Relaxed structures from a DFT study of these cases:
- Hf on Zn's site with added H near the interface of amorphous HfO2 on amorphous InGaZn4O7
- Hf on Zn's site near the interface of amorphous HfO2 on amorphous InGaZn4O7

They can include metastable forms and reference structures, such as a clean host or a free molecule. Learned potentials proposed many of the starting structures, and made any amorphous part.

A periodic cell (Ga11HHf41In11O157Zn43, charge +3), relaxed in HSE06:
264
Lattice="11 0 0 0 11 0 0 0 26.5684" pbc="T T T"
O 4.398 8.594 0.078
O 2.921 6.498 0.621
O 10.903 7.132 0.555
In 1.529 2.535 0.82
O 6.769 8.994 0.899
O 9.709 9.528 0.854
Zn 0.184 10.804 1.032
Zn 7.294 7.118 1.096
O 6.135 5.556 1.299
Zn 2.841 8.407 1.345
Zn 5.883 1.804 1.443
O 1.345 4.487 1.465
In 7.985 10.538 1.545
O 5.143 10.989 1.501
O 1.835 9.967 1.597
Zn 4.376 6.021 1.924
O 10.891 1.621 1.968
Zn 3.314 0.078 2.181
O 7.825 1.458 2.24
Zn 10.11 7.947 2.159
O 2.634 1.891 2.469
Zn 5.546 9.214 2.48
O 5.399 3.244 2.615
Ga 9.314 2.387 2.699
O 8.884 4.144 2.66
Zn 6.908 4.392 2.688
O 8.392 7.232 2.781
O 4.259 7.849 2.789
Zn 1.486 5.187 3.224
O 3.46 5.476 3.635
O 7.056 9.98 3.578
Zn 0.978 1.865 3.7
In 3.739 3.222 3.747
O 0.085 6.481 3.657
O 10.216 9.184 3.885
O 3.989 10.546 4.022
In 9.034 5.686 4.125
O 9.954 1.893 4.446
Zn 8.149 8.603 4.364
Zn 5.773 0.191 4.456
O 1.738 3.543 4.453
Ga 3.742 7.162 4.462
O 7.082 4.876 4.624
O 2.186 8.294 4.643
Ga 0.361 7.964 4.7
Zn 10.077 10.959 4.668
O 1.261 0.3 5.077
O 5.011 2.057 5.057
Ga 2.705 10.028 5.147
Zn 6.365 3.351 5.472
O 8.265 7.186 5.682
O 5.036 7.419 5.725
Zn 0.964 4.629 5.929
O 9.998 4.923 5.881
Zn 9.53 3.011 6.073
Zn 6.508 6.146 6.07
O 8.929 10.543 6.162
O 2.249 5.971 6.507
O 0.014 7.96 6.505
O 5.985 10.817 6.451
Ga 1.192 1.291 6.656
Zn 4.679 1.312 6.802
O 7.74 2.419 6.772
O 0.404 2.899 6.944
O 5.371 4.507 6.889
Zn 5.308 8.953 6.908
O 3.204 9.456 6.87
Ga 7.643 0.516 7.004
Zn 3.62 4.991 7.345
In 9.46 6.528 7.336
Zn 1.874 7.733 7.258
Zn 10.105 9.558 7.328
O 2.862 1.125 7.417
O 0.34 0.085 7.786
O 7.639 5.519 8.016
In 6.626 3.654 8.427
O 5.252 2.065 8.531
O 6.287 8.327 8.532
Ga 2.623 10.413 8.452
Zn 0.643 3.869 8.709
O 9.397 8.377 8.742
O 7.668 0.229 8.815
O 10.739 5.592 8.761
O 2.65 4.083 8.901
O 1.611 8.864 8.92
Zn 3.328 2.261 9.218
O 3.445 7.092 9.385
H 2.624 7.653 9.366
Ga 0.252 0.87 9.47
O 4.231 10.365 9.486
Zn 5.796 0.547 9.596
In 6.789 6.455 9.656
O 10.751 2.552 9.815
O 2.055 0.708 9.867
Zn 4.75 8.531 9.904
In 7.743 9.331 9.887
O 5.411 4.866 10.052
In 10.925 8.917 10.237
O 7.41 3.054 10.427
O 10.034 10.867 10.355
In 3.384 5.315 10.498
Ga 10.391 5.896 10.515
Zn 8.26 1.267 10.553
O 8.533 6.067 10.872
O 4.07 2.047 11.102
O 0.661 7.134 11.134
O 6.275 7.908 11.07
O 6.82 10.918 11.193
Zn 5.645 3.256 11.368
O 9.053 8.804 11.498
In 3.381 10.955 11.482
Zn 8.495 4.213 11.615
O 10.496 4.476 11.694
Zn 10.778 2.525 11.772
O 3.983 8.978 11.833
O 1.385 9.8 11.766
O 2.279 4.439 12.043
Zn 2.671 2.573 12.333
O 3.794 6.55 12.306
Zn 9.476 10.531 12.309
O 9.145 1.498 12.395
Hf 2.191 8.017 12.361
Zn 8.369 7.311 12.519
Ga 5.21 7.754 12.7
O 1.043 1.645 12.943
Zn 0.619 5.192 13.129
Zn 6.371 10.897 13.107
O 5.247 3.875 13.188
O 4.381 0.366 13.383
O 8.312 4.046 13.54
Zn 3.589 4.926 13.517
O 6.684 6.916 13.475
Zn 1.055 10.651 13.644
O 1.382 6.855 13.807
O 9.601 6.547 13.882
O 6.748 1.663 13.99
Ga 8.482 2.254 14.021
Zn 6.608 4.982 13.964
O 10.252 9.851 13.962
O 2.343 9.108 14.119
O 3 2.767 14.304
O 7.294 9.611 14.28
Zn 10.73 7.979 14.436
O -0.001 4.045 14.631
O 4.717 8.168 14.598
Hf 4.931 2.203 14.71
Zn 4.034 10.093 14.91
Hf 1.129 2.391 14.998
O 3.135 5.537 15.247
O 9.664 1.528 15.294
Hf 9.358 5.13 15.316
O 1.373 0.448 15.452
Hf 2.611 7.487 15.526
Hf 6.696 7.813 15.491
Hf 8.874 10.27 15.478
O 7.375 5.815 15.605
O 4.758 0.737 16.083
O 5.088 3.747 16.055
O 8.622 8.316 16.114
O 8.198 3.641 16.159
O 0.75 7.958 16.161
O 7.62 0.518 16.489
O 1.832 3.192 16.739
O 3.136 9.167 16.74
O 10.331 9.964 16.844
O 5.989 9.202 16.934
Hf 3.339 4.627 17.028
O 5.634 6.704 16.965
O 9.834 5.987 17.052
Hf 1.386 10.267 17.104
Hf 8.737 2.071 17.317
Hf 6.625 4.771 17.337
O 3.056 6.646 17.512
Hf 5.895 0.15 17.632
Hf 10.245 7.918 17.578
Hf 4.603 8.063 18.008
O 10.215 3.534 18.1
O 1.912 0.78 18.185
O 10.206 1.052 18.359
O 7.257 2.998 18.354
O 4.815 4.489 18.449
Hf 0.869 2.408 18.571
O 7.691 5.895 18.728
O 0.701 9.103 18.719
O 7.537 0.45 18.941
O 8.87 8.672 18.948
O 4.714 9.998 18.893
O 2.25 4.058 19.102
O 5.129 1.609 19.185
Hf 9.513 5.125 19.21
O 0.147 6.563 19.187
Hf 9.298 10.656 19.614
O 5.559 7.507 19.753
Hf 4.184 3.379 20.045
Hf 7.63 7.704 20.246
Hf 7.166 2.083 20.334
Hf 1.588 5.618 20.337
O 8.597 3.673 20.434
Hf 4.362 0.105 20.506
O 0.558 2.142 20.548
O 2.647 7.458 20.627
Hf 1.199 8.937 20.61
O 2.418 10.485 20.654
O 8.925 1.166 20.883
O 10.812 4.695 20.881
O 8.897 6.433 20.972
O 10.818 10.401 21.034
O 3.307 1.831 21.06
O 5.854 3.516 21.095
O 8.271 9.563 21.243
O 3.404 4.892 21.282
O 6.13 0.59 21.416
Hf 4.647 7.424 21.642
Hf 9.908 2.781 21.66
O 4.703 9.489 21.787
Hf 1.582 0.944 21.866
O 10.953 7.919 22.047
O 6.671 8 22.114
O 1.316 5.839 22.43
O 5.681 5.918 22.589
Hf 10.05 5.954 22.586
O 7.781 2.574 22.674
Hf 6.563 10.051 22.653
O 1.594 3.07 22.903
O 1.543 9.631 22.926
Hf 9.873 9.871 22.85
O 10.818 1.133 23.006
Hf 6.466 4.115 22.999
Hf 2.815 4.512 23.215
O 10.203 3.966 23.306
O 3.537 7.369 23.346
O 8.171 5.49 23.465
Hf 1.493 7.637 23.511
O 8.254 10.873 23.543
O 4.561 3.474 23.638
O 2.55 0.874 23.675
O 8.855 8.21 23.716
Hf 7.052 7.123 24.075
O 5.695 0.623 24.228
O 10.895 6.71 24.53
O 6.049 8.934 24.451
Hf 7.692 1.492 24.638
Hf 0.39 2.482 24.566
O 10.753 9.676 24.721
O 2.388 5.712 24.831
Hf 4.065 1.844 24.866
Hf 1.835 10.428 24.902
O 7.122 3.565 24.985
Zn 9.046 4.138 24.999
O 9.463 2.086 25.177
O 5.566 6.103 25.203
O 2.112 8.435 25.287
Hf 3.885 7.153 25.429
O 2.333 2.945 25.469
Hf 9.807 8.125 25.655
O 3.622 0.014 25.785
O 10.913 4.116 25.814
O 8.132 7.059 25.887
O 0.843 0.883 25.994
Hf 5.535 10.182 26.059
O 7.249 0.381 26.288
Zn 5.859 4.397 26.275
O 5.036 2.613 26.412
Hf 1.048 5.661 26.425

A periodic cell (Ga11HHf41In11O157Zn43, charge +3), relaxed in HSE06:
264
Lattice="11 0 0 0 11 0 0 0 26.5684" pbc="T T T"
O 4.4 8.597 0.074
O 2.919 6.503 0.618
O 10.903 7.136 0.556
In 1.524 2.543 0.814
O 6.768 8.998 0.896
O 9.704 9.534 0.853
Zn 0.176 10.811 1.031
Zn 7.287 7.12 1.089
O 6.125 5.56 1.301
Zn 2.83 8.414 1.323
Zn 5.879 1.805 1.443
O 1.347 4.493 1.463
In 7.981 10.543 1.545
O 5.136 10.992 1.502
O 1.827 9.972 1.596
Zn 4.366 6.027 1.922
O 10.885 1.628 1.97
Zn 10.094 7.952 2.15
Zn 3.307 0.082 2.179
O 7.819 1.46 2.246
O 2.625 1.895 2.469
Zn 5.539 9.216 2.468
O 5.395 3.244 2.62
Ga 9.308 2.392 2.699
O 8.877 4.148 2.657
Zn 6.902 4.396 2.683
O 8.382 7.236 2.78
O 4.247 7.859 2.783
Zn 1.479 5.192 3.222
O 3.45 5.486 3.64
O 7.041 9.981 3.575
Zn 0.97 1.871 3.699
In 3.73 3.224 3.743
O 0.075 6.482 3.657
O 10.2 9.196 3.873
O 3.971 10.543 4.023
In 9.021 5.69 4.121
Zn 8.133 8.61 4.368
Zn 5.758 0.183 4.456
O 9.945 1.9 4.45
O 1.732 3.551 4.459
Ga 3.738 7.178 4.45
O 7.073 4.872 4.622
Ga 0.337 7.975 4.686
O 2.169 8.29 4.674
Zn 10.057 10.965 4.672
O 1.244 0.303 5.075
O 4.998 2.05 5.052
Ga 2.689 10.035 5.153
Zn 6.362 3.335 5.453
O 8.239 7.187 5.68
O 5.014 7.415 5.732
Zn 0.94 4.637 5.93
O 9.978 4.928 5.88
Zn 9.516 3.014 6.077
Zn 6.488 6.142 6.062
O 8.895 10.531 6.151
O 10.97 7.964 6.488
O 5.963 10.813 6.456
O 2.228 5.964 6.563
Ga 1.168 1.298 6.653
Zn 4.662 1.312 6.799
O 7.727 2.413 6.775
O 0.394 2.913 6.945
O 5.356 4.483 6.867
Zn 5.275 8.954 6.919
O 3.194 9.463 6.878
Ga 7.623 0.508 7.009
Zn 1.823 7.748 7.22
Zn 3.599 4.915 7.302
In 9.432 6.532 7.334
Zn 10.073 9.563 7.336
O 2.842 1.128 7.406
O 0.281 0.113 7.772
O 7.608 5.523 8.009
In 6.611 3.651 8.416
O 5.228 2.068 8.528
Ga 2.609 10.424 8.458
O 6.182 8.308 8.564
Zn 0.621 3.882 8.711
O 9.347 8.385 8.745
O 7.643 0.219 8.821
O 10.712 5.599 8.756
O 2.641 4.105 8.906
O 1.538 8.88 8.851
Zn 3.304 2.264 9.223
Ga 0.232 0.885 9.46
H 2.409 7.821 9.501
O 4.199 10.37 9.511
Zn 5.77 0.556 9.603
In 6.783 6.456 9.666
O 2.035 0.725 9.848
O 10.731 2.564 9.814
In 7.704 9.331 9.915
O 5.377 4.889 10.024
O 3.128 7.331 10.017
Zn 4.739 8.557 10.005
In 10.888 8.929 10.25
O 7.387 3.063 10.421
O 10.033 10.881 10.371
In 3.375 5.308 10.522
Ga 10.366 5.894 10.514
Zn 8.24 1.271 10.565
O 8.515 6.056 10.88
O 4.057 2.057 11.099
O 6.311 7.905 11.091
O 0.562 7.161 11.161
O 6.795 10.937 11.201
Zn 5.635 3.259 11.372
O 9.033 8.83 11.512
In 3.379 10.965 11.509
Zn 8.493 4.201 11.622
O 10.495 4.47 11.689
O 1.466 9.773 11.714
Zn 10.78 2.52 11.777
O 4.093 9.036 11.945
O 2.28 4.452 12.058
Hf 2.275 7.955 12.245
Zn 2.666 2.583 12.343
Zn 9.469 10.551 12.327
O 9.134 1.513 12.4
O 3.895 6.523 12.39
Zn 8.401 7.312 12.529
Ga 5.261 7.767 12.762
O 1.052 1.625 12.933
Zn 0.6 5.207 13.131
Zn 6.374 10.904 13.127
O 5.267 3.864 13.194
O 4.387 0.412 13.406
O 8.32 4.053 13.546
Zn 3.604 4.909 13.545
O 6.735 6.925 13.508
Zn 1.105 10.61 13.628
O 1.43 6.863 13.735
O 9.641 6.538 13.885
O 10.287 9.85 13.947
O 6.763 1.663 14.017
Ga 8.492 2.266 14.046
Zn 6.618 4.987 13.972
O 2.388 9.087 14.072
O 3.002 2.778 14.308
O 7.321 9.62 14.284
Zn 10.799 7.976 14.378
O 0.004 4.036 14.626
Hf 4.939 2.202 14.718
O 4.758 8.17 14.655
Zn 4.036 10.092 14.892
Hf 1.132 2.378 14.997
O 9.694 1.519 15.293
Hf 9.374 5.128 15.324
O 3.117 5.532 15.259
O 1.412 0.434 15.436
Hf 2.637 7.496 15.484
Hf 6.728 7.812 15.522
Hf 8.91 10.268 15.474
O 7.395 5.807 15.623
O 4.777 0.742 16.098
O 8.216 3.622 16.147
O 5.091 3.762 16.059
O 0.772 7.928 16.129
O 8.651 8.319 16.123
O 7.651 0.504 16.497
O 1.828 3.188 16.74
O 3.152 9.169 16.725
O 10.375 9.958 16.831
Hf 3.337 4.633 17.038
O 5.66 6.7 16.985
O 6.024 9.198 16.962
O 9.846 5.979 17.065
Hf 1.421 10.273 17.1
Hf 8.748 2.067 17.324
Hf 6.628 4.766 17.344
O 3.077 6.651 17.515
Hf 5.912 0.143 17.635
Hf 10.28 7.917 17.564
Hf 4.609 8.061 18.006
O 10.219 3.529 18.11
O 1.931 0.785 18.188
O 10.219 1.042 18.359
O 7.27 3 18.357
O 4.821 4.488 18.456
Hf 0.878 2.406 18.57
O 7.7 5.897 18.739
O 0.746 9.085 18.701
O 7.546 0.456 18.948
O 4.711 10.001 18.891
O 8.904 8.667 18.95
O 2.257 4.056 19.102
O 5.141 1.611 19.195
Hf 9.524 5.129 19.213
O 0.165 6.563 19.194
Hf 9.302 10.656 19.617
O 5.565 7.511 19.755
Hf 4.191 3.374 20.048
Hf 7.642 7.699 20.233
Hf 7.173 2.085 20.34
Hf 1.598 5.614 20.344
O 8.605 3.675 20.44
Hf 4.37 0.103 20.507
O 0.566 2.136 20.548
O 2.655 7.453 20.641
Hf 1.206 8.927 20.598
O 2.428 10.473 20.659
O 8.934 1.167 20.888
O 10.821 4.693 20.884
O 8.907 6.434 20.975
O 10.828 10.394 21.026
O 3.311 1.824 21.064
O 5.86 3.518 21.1
O 8.279 9.565 21.241
O 3.406 4.881 21.291
O 6.14 0.587 21.418
Hf 4.658 7.425 21.642
Hf 9.92 2.782 21.657
O 4.715 9.488 21.788
Hf 1.587 0.933 21.866
O 10.963 7.917 22.046
O 6.684 7.995 22.109
O 1.321 5.836 22.437
O 5.686 5.92 22.597
Hf 10.056 5.954 22.588
Hf 6.578 10.044 22.645
O 7.782 2.571 22.679
Hf 9.888 9.872 22.85
O 1.589 3.063 22.897
O 1.534 9.637 22.933
O 10.821 1.123 23.007
Hf 6.469 4.114 23.002
Hf 2.813 4.5 23.22
O 10.206 3.964 23.308
O 3.546 7.384 23.349
O 8.177 5.487 23.469
Hf 1.502 7.638 23.508
O 8.262 10.868 23.546
O 4.564 3.471 23.64
O 2.552 0.873 23.678
O 8.865 8.206 23.713
Hf 7.058 7.122 24.072
O 5.697 0.626 24.234
O 6.059 8.935 24.448
O 10.905 6.712 24.533
Hf 7.696 1.49 24.634
Hf 0.39 2.481 24.563
O 10.75 9.685 24.73
O 2.396 5.715 24.829
Hf 4.067 1.842 24.867
Hf 1.833 10.43 24.906
O 7.122 3.562 24.989
Zn 9.047 4.137 25.001
O 9.465 2.086 25.18
O 5.572 6.106 25.206
O 2.111 8.437 25.29
Hf 3.891 7.153 25.425
O 2.332 2.952 25.46
Hf 9.81 8.127 25.653
O 3.622 0.014 25.788
O 10.916 4.117 25.816
O 8.135 7.062 25.887
O 0.845 0.89 25.999
Hf 5.538 10.185 26.053
O 7.247 0.388 26.292
Zn 5.856 4.398 26.273
O 5.027 2.619 26.418
Hf 1.048 5.668 26.419
